Relaxed structures from a DFT study of these cases:
- CF3C2H4SH adsorbed on bare Ru(0001)
- the reaction CF3C2H4SH → C3H4F3S* + H* (by S-H scission) on bare Ru(0001)
- the reaction CF3C2H4SH → C3H4F3S* + H* (by C-H scission) on bare Ru(0001)

They can include metastable forms and reference structures, such as a clean host or a free molecule. Learned potentials proposed many of the starting structures, and made any amorphous part.

A slab (C3F3H5Ru64S), relaxed in r2SCAN+rVV10 with the first 32 atoms held:
76
Lattice="10.788 0 0 -5.394 9.3427 0 0 0 25" pbc="T T F"
Ru 0 1.557 6
Ru 2.697 1.557 6
Ru 5.394 1.557 6
Ru 8.091 1.557 6
Ru -1.348 3.893 6
Ru 1.348 3.893 6
Ru 4.045 3.893 6
Ru 6.743 3.893 6
Ru -2.697 6.228 6
Ru 0 6.228 6
Ru 2.697 6.228 6
Ru 5.394 6.228 6
Ru -4.045 8.564 6
Ru -1.348 8.564 6
Ru 1.348 8.564 6
Ru 4.045 8.564 6
Ru 1.348 0.779 8.126
Ru 4.045 0.779 8.126
Ru 6.743 0.779 8.126
Ru 9.44 0.779 8.126
Ru 0 3.114 8.126
Ru 2.697 3.114 8.126
Ru 5.394 3.114 8.126
Ru 8.091 3.114 8.126
Ru -1.348 5.45 8.126
Ru 1.348 5.45 8.126
Ru 4.045 5.45 8.126
Ru 6.743 5.45 8.126
Ru -2.697 7.786 8.126
Ru 0 7.786 8.126
Ru 2.697 7.786 8.126
Ru 5.394 7.786 8.126
Ru -0.002 1.558 10.247
Ru 2.696 1.555 10.245
Ru 1.344 3.898 10.246
Ru -4.041 8.555 10.247
Ru -1.352 8.565 10.25
Ru 5.389 1.558 10.251
Ru 8.094 1.561 10.254
Ru -1.355 3.903 10.252
Ru 4.048 3.897 10.253
Ru 6.741 3.891 10.255
Ru -2.696 6.23 10.261
Ru -0.003 6.228 10.25
Ru 2.692 6.228 10.253
Ru 5.388 6.23 10.255
Ru 1.344 8.564 10.252
Ru 4.047 8.568 10.253
Ru 4.058 0.78 12.3
Ru 6.736 0.782 12.301
Ru 9.384 0.752 12.298
Ru 2.742 3.146 12.286
Ru 5.391 3.11 12.303
Ru 8.071 3.118 12.301
Ru -1.354 5.468 12.304
Ru 1.351 5.466 12.302
Ru 4.037 5.454 12.303
Ru 6.739 5.452 12.304
Ru -2.69 7.778 12.302
Ru -0.006 7.788 12.306
Ru 2.694 7.787 12.3
Ru 5.387 7.772 12.299
Ru 1.339 0.764 12.362
Ru -0.018 3.126 12.37
S 0.681 1.932 14.23
H 2.435 3.294 15.01
H 3.262 0.881 15.095
H -0.214 1.366 15.081
C 1.885 2.492 15.513
C 2.844 1.408 15.963
H 1.306 2.922 16.333
F -4.164 9.04 16.281
H 3.677 1.865 16.503
C 2.23 0.382 16.878
F -2.255 8.828 17.283
F 1.702 0.951 17.983

A slab (C3F3H5Ru64S), relaxed in r2SCAN+rVV10 with the first 32 atoms held:
76
Lattice="10.788 0 0 -5.394 9.3427 0 0 0 25" pbc="T T F"
Ru 0 1.557 6
Ru 2.697 1.557 6
Ru 5.394 1.557 6
Ru 8.091 1.557 6
Ru -1.348 3.893 6
Ru 1.348 3.893 6
Ru 4.045 3.893 6
Ru 6.743 3.893 6
Ru -2.697 6.228 6
Ru 0 6.228 6
Ru 2.697 6.228 6
Ru 5.394 6.228 6
Ru -4.045 8.564 6
Ru -1.348 8.564 6
Ru 1.348 8.564 6
Ru 4.045 8.564 6
Ru 1.348 0.779 8.126
Ru 4.045 0.779 8.126
Ru 6.743 0.779 8.126
Ru 9.44 0.779 8.126
Ru 0 3.114 8.126
Ru 2.697 3.114 8.126
Ru 5.394 3.114 8.126
Ru 8.091 3.114 8.126
Ru -1.348 5.45 8.126
Ru 1.348 5.45 8.126
Ru 4.045 5.45 8.126
Ru 6.743 5.45 8.126
Ru -2.697 7.786 8.126
Ru 0 7.786 8.126
Ru 2.697 7.786 8.126
Ru 5.394 7.786 8.126
Ru -0.005 1.56 10.245
Ru -0.002 6.228 10.249
Ru 1.348 8.567 10.249
Ru 2.69 1.561 10.253
Ru 5.395 1.558 10.25
Ru 8.088 1.555 10.252
Ru -1.348 3.897 10.253
Ru 1.349 3.903 10.25
Ru 4.045 3.891 10.255
Ru 6.734 3.898 10.252
Ru -2.697 6.228 10.251
Ru 2.691 6.232 10.261
Ru 5.395 6.23 10.255
Ru -4.052 8.568 10.252
Ru -1.35 8.565 10.251
Ru 4.036 8.559 10.25
Ru 1.401 0.75 12.293
Ru 4.045 0.782 12.3
Ru 6.723 0.775 12.299
Ru 2.712 3.121 12.297
Ru 5.382 3.11 12.3
Ru 8.045 3.142 12.292
Ru -1.354 5.469 12.3
Ru 1.346 5.463 12.303
Ru 4.043 5.452 12.303
Ru 6.74 5.463 12.3
Ru -2.701 7.785 12.3
Ru -0.004 7.788 12.303
Ru 2.684 7.781 12.304
Ru 5.396 7.767 12.297
Ru 9.43 0.756 12.379
Ru 0.013 3.133 12.379
S -0.528 1.861 14.227
H 8.163 3.858 14.817
H 0.501 1.281 14.904
H 7.388 2.271 14.982
C 8.051 2.987 15.48
C 9.389 2.368 15.79
H -0.726 3.068 16.286
H 9.293 1.455 16.379
F 6.155 4.015 16.407
C 7.341 3.471 16.717
F 8.055 4.406 17.374
F 7.111 2.467 17.588

A slab (C3F3H5Ru64S), relaxed in r2SCAN+rVV10 with the first 32 atoms held:
76
Lattice="10.788 0 0 -5.394 9.3427 0 0 0 25" pbc="T T F"
Ru 0 1.557 6
Ru 2.697 1.557 6
Ru 5.394 1.557 6
Ru 8.091 1.557 6
Ru -1.348 3.893 6
Ru 1.348 3.893 6
Ru 4.045 3.893 6
Ru 6.743 3.893 6
Ru -2.697 6.228 6
Ru 0 6.228 6
Ru 2.697 6.228 6
Ru 5.394 6.228 6
Ru -4.045 8.564 6
Ru -1.348 8.564 6
Ru 1.348 8.564 6
Ru 4.045 8.564 6
Ru 1.348 0.779 8.126
Ru 4.045 0.779 8.126
Ru 6.743 0.779 8.126
Ru 9.44 0.779 8.126
Ru 0 3.114 8.126
Ru 2.697 3.114 8.126
Ru 5.394 3.114 8.126
Ru 8.091 3.114 8.126
Ru -1.348 5.45 8.126
Ru 1.348 5.45 8.126
Ru 4.045 5.45 8.126
Ru 6.743 5.45 8.126
Ru -2.697 7.786 8.126
Ru 0 7.786 8.126
Ru 2.697 7.786 8.126
Ru 5.394 7.786 8.126
Ru -0.002 6.231 10.249
Ru 2.695 6.231 10.248
Ru -4.047 8.563 10.222
Ru 0.003 1.562 10.263
Ru 2.691 1.564 10.259
Ru 5.396 1.561 10.253
Ru 8.084 1.562 10.252
Ru -1.352 3.896 10.251
Ru 1.347 3.893 10.252
Ru 4.044 3.896 10.251
Ru 6.741 3.885 10.258
Ru -2.694 6.23 10.259
Ru 5.386 6.228 10.252
Ru -1.351 8.563 10.256
Ru 1.345 8.566 10.255
Ru 4.042 8.563 10.252
Ru 4.092 0.799 12.295
Ru 6.739 0.773 12.301
Ru 9.386 0.797 12.297
Ru -0.023 3.138 12.32
Ru 2.711 3.136 12.319
Ru 5.381 3.114 12.3
Ru 8.097 3.115 12.301
Ru -1.341 5.446 12.3
Ru 6.738 5.406 12.294
Ru 1.345 5.463 12.302
Ru 4.036 5.451 12.299
Ru 0.007 7.787 12.301
Ru 2.685 7.786 12.3
Ru 5.33 7.752 12.345
Ru 1.344 0.819 12.391
Ru -2.642 7.754 12.352
H 1.343 2.331 13.41
S -4.068 8.513 13.976
H -0.224 1.121 15.495
H 4.327 8.913 15.604
C -4.311 8.766 15.778
C 10.559 0.151 15.999
H -3.45 9.34 16.121
H -4.301 7.774 16.23
C 10.301 0.398 17.464
F 9.133 1.035 17.647
F 0.478 1.156 18.021
F 4.853 8.591 18.164

A slab (C3F3H5Ru64S), relaxed in r2SCAN+rVV10 with the first 32 atoms held:
76
Lattice="10.788 0 0 -5.394 9.3427 0 0 0 25" pbc="T T F"
Ru 0 1.557 6
Ru 2.697 1.557 6
Ru 5.394 1.557 6
Ru 8.091 1.557 6
Ru -1.348 3.893 6
Ru 1.348 3.893 6
Ru 4.045 3.893 6
Ru 6.743 3.893 6
Ru -2.697 6.228 6
Ru 0 6.228 6
Ru 2.697 6.228 6
Ru 5.394 6.228 6
Ru -4.045 8.564 6
Ru -1.348 8.564 6
Ru 1.348 8.564 6
Ru 4.045 8.564 6
Ru 1.348 0.779 8.126
Ru 4.045 0.779 8.126
Ru 6.743 0.779 8.126
Ru 9.44 0.779 8.126
Ru 0 3.114 8.126
Ru 2.697 3.114 8.126
Ru 5.394 3.114 8.126
Ru 8.091 3.114 8.126
Ru -1.348 5.45 8.126
Ru 1.348 5.45 8.126
Ru 4.045 5.45 8.126
Ru 6.743 5.45 8.126
Ru -2.697 7.786 8.126
Ru 0 7.786 8.126
Ru 2.697 7.786 8.126
Ru 5.394 7.786 8.126
Ru 2.697 1.558 10.246
Ru 1.346 3.892 10.246
Ru -4.048 8.563 10.25
Ru -1.353 8.567 10.248
Ru 4.043 8.565 10.246
Ru -0.003 1.556 10.252
Ru 5.39 1.556 10.261
Ru 8.088 1.558 10.257
Ru -1.35 3.894 10.258
Ru 4.042 3.896 10.258
Ru 6.74 3.894 10.25
Ru -2.699 6.231 10.258
Ru 0 6.231 10.254
Ru 2.693 6.232 10.254
Ru 5.39 6.227 10.255
Ru 1.346 8.563 10.254
Ru 4.067 0.787 12.302
Ru 6.736 0.778 12.305
Ru 9.408 0.788 12.296
Ru -0.025 3.138 12.295
Ru 2.714 3.137 12.294
Ru 5.385 3.117 12.305
Ru 8.092 3.114 12.304
Ru 1.344 5.443 12.305
Ru -1.349 5.459 12.305
Ru 4.037 5.45 12.303
Ru 6.739 5.454 12.303
Ru -2.69 7.761 12.298
Ru -0.011 7.79 12.304
Ru 2.695 7.79 12.308
Ru 5.386 7.764 12.295
Ru 1.33 0.784 12.379
S 1.478 0.847 14.727
H 5.364 7.691 14.717
H 9.864 0.725 15.012
H 1.364 2.155 15.054
C -0.074 0.341 15.585
F 2.912 8.079 15.564
C 5.277 8.175 15.704
C 3.977 7.692 16.295
H 6.091 7.795 16.324
F 3.947 6.352 16.369
H -0.052 0.814 16.568
F 3.789 8.17 17.544

A slab (C3F3H5Ru64S), relaxed in r2SCAN+rVV10 with the first 32 atoms held:
76
Lattice="10.788 0 0 -5.394 9.3427 0 0 0 25" pbc="T T F"
Ru 0 1.557 6
Ru 2.697 1.557 6
Ru 5.394 1.557 6
Ru 8.091 1.557 6
Ru -1.348 3.893 6
Ru 1.348 3.893 6
Ru 4.045 3.893 6
Ru 6.743 3.893 6
Ru -2.697 6.228 6
Ru 0 6.228 6
Ru 2.697 6.228 6
Ru 5.394 6.228 6
Ru -4.045 8.564 6
Ru -1.348 8.564 6
Ru 1.348 8.564 6
Ru 4.045 8.564 6
Ru 1.348 0.779 8.126
Ru 4.045 0.779 8.126
Ru 6.743 0.779 8.126
Ru 9.44 0.779 8.126
Ru 0 3.114 8.126
Ru 2.697 3.114 8.126
Ru 5.394 3.114 8.126
Ru 8.091 3.114 8.126
Ru -1.348 5.45 8.126
Ru 1.348 5.45 8.126
Ru 4.045 5.45 8.126
Ru 6.743 5.45 8.126
Ru -2.697 7.786 8.126
Ru 0 7.786 8.126
Ru 2.697 7.786 8.126
Ru 5.394 7.786 8.126
Ru -0.006 1.569 10.246
Ru -1.352 3.898 10.246
Ru 4.046 3.895 10.245
Ru -2.694 6.218 10.242
Ru -0.004 6.233 10.249
Ru 2.698 6.23 10.249
Ru -4.043 8.569 10.243
Ru -1.349 8.556 10.245
Ru 1.345 8.567 10.25
Ru 2.687 1.565 10.256
Ru 5.4 1.564 10.26
Ru 8.088 1.554 10.256
Ru 1.349 3.889 10.255
Ru 6.735 3.892 10.261
Ru 5.398 6.233 10.26
Ru 4.053 8.568 10.256
Ru 4.08 0.786 12.296
Ru 6.76 0.778 12.299
Ru 9.417 0.779 12.299
Ru -0.025 3.144 12.318
Ru 5.395 3.129 12.306
Ru 8.089 3.111 12.3
Ru 2.707 3.158 12.316
Ru -1.338 5.444 12.296
Ru 6.741 5.435 12.297
Ru 1.348 5.465 12.302
Ru 4.038 5.452 12.3
Ru -2.693 7.791 12.344
Ru 0.021 7.774 12.292
Ru 2.693 7.789 12.298
Ru 5.351 7.771 12.305
Ru 1.36 0.753 12.401
H 1.328 2.347 13.348
S -3.34 8.882 14.292
H 4.261 0.705 14.42
C 3.465 0.39 15.133
H 2.466 2.298 15.282
F 5.015 2.783 15.633
H -1.462 8.972 15.763
C 2.99 1.589 15.928
C 4.14 2.332 16.56
H 2.308 1.287 16.725
F 3.71 3.398 17.253
F 4.84 1.553 17.408

A slab (C3F3H5Ru64S), relaxed in r2SCAN+rVV10 with the first 32 atoms held:
76
Lattice="10.788 0 0 -5.394 9.3427 0 0 0 25" pbc="T T F"
Ru 0 1.557 6
Ru 2.697 1.557 6
Ru 5.394 1.557 6
Ru 8.091 1.557 6
Ru -1.348 3.893 6
Ru 1.348 3.893 6
Ru 4.045 3.893 6
Ru 6.743 3.893 6
Ru -2.697 6.228 6
Ru 0 6.228 6
Ru 2.697 6.228 6
Ru 5.394 6.228 6
Ru -4.045 8.564 6
Ru -1.348 8.564 6
Ru 1.348 8.564 6
Ru 4.045 8.564 6
Ru 1.348 0.779 8.126
Ru 4.045 0.779 8.126
Ru 6.743 0.779 8.126
Ru 9.44 0.779 8.126
Ru 0 3.114 8.126
Ru 2.697 3.114 8.126
Ru 5.394 3.114 8.126
Ru 8.091 3.114 8.126
Ru -1.348 5.45 8.126
Ru 1.348 5.45 8.126
Ru 4.045 5.45 8.126
Ru 6.743 5.45 8.126
Ru -2.697 7.786 8.126
Ru 0 7.786 8.126
Ru 2.697 7.786 8.126
Ru 5.394 7.786 8.126
Ru -0.002 1.561 10.241
Ru 2.703 1.559 10.245
Ru -1.353 3.888 10.239
Ru 1.347 3.893 10.244
Ru -4.047 8.564 10.243
Ru 1.351 8.567 10.244
Ru 5.392 1.554 10.26
Ru 8.08 1.558 10.252
Ru 4.046 3.895 10.255
Ru 6.736 3.895 10.254
Ru -2.698 6.231 10.263
Ru -0.002 6.229 10.251
Ru 2.693 6.232 10.256
Ru 5.392 6.226 10.252
Ru -1.352 8.566 10.254
Ru 4.038 8.561 10.254
Ru 1.367 0.774 12.343
Ru 4.049 0.788 12.301
Ru 6.727 0.777 12.301
Ru 9.411 0.764 12.349
Ru 2.722 3.132 12.289
Ru 5.389 3.11 12.303
Ru 8.053 3.129 12.29
Ru 6.732 5.448 12.301
Ru -1.361 5.452 12.309
Ru 1.364 5.459 12.294
Ru 4.037 5.452 12.299
Ru 5.392 7.737 12.289
Ru -2.711 7.78 12.322
Ru 0.013 7.795 12.325
Ru 2.683 7.77 12.302
Ru -0.003 3.157 12.352
H -1.348 7.002 13.387
S 0.005 1.083 14.181
C 0.011 2.842 14.502
H 8.673 2.992 14.928
H 0.975 3.113 14.936
H -1.184 4.463 15.224
H 0.037 0.358 15.347
C -1.156 3.372 15.305
C -1.091 3.045 16.78
F 9.654 1.708 17
F 0.045 3.494 17.346
F 8.67 3.588 17.45
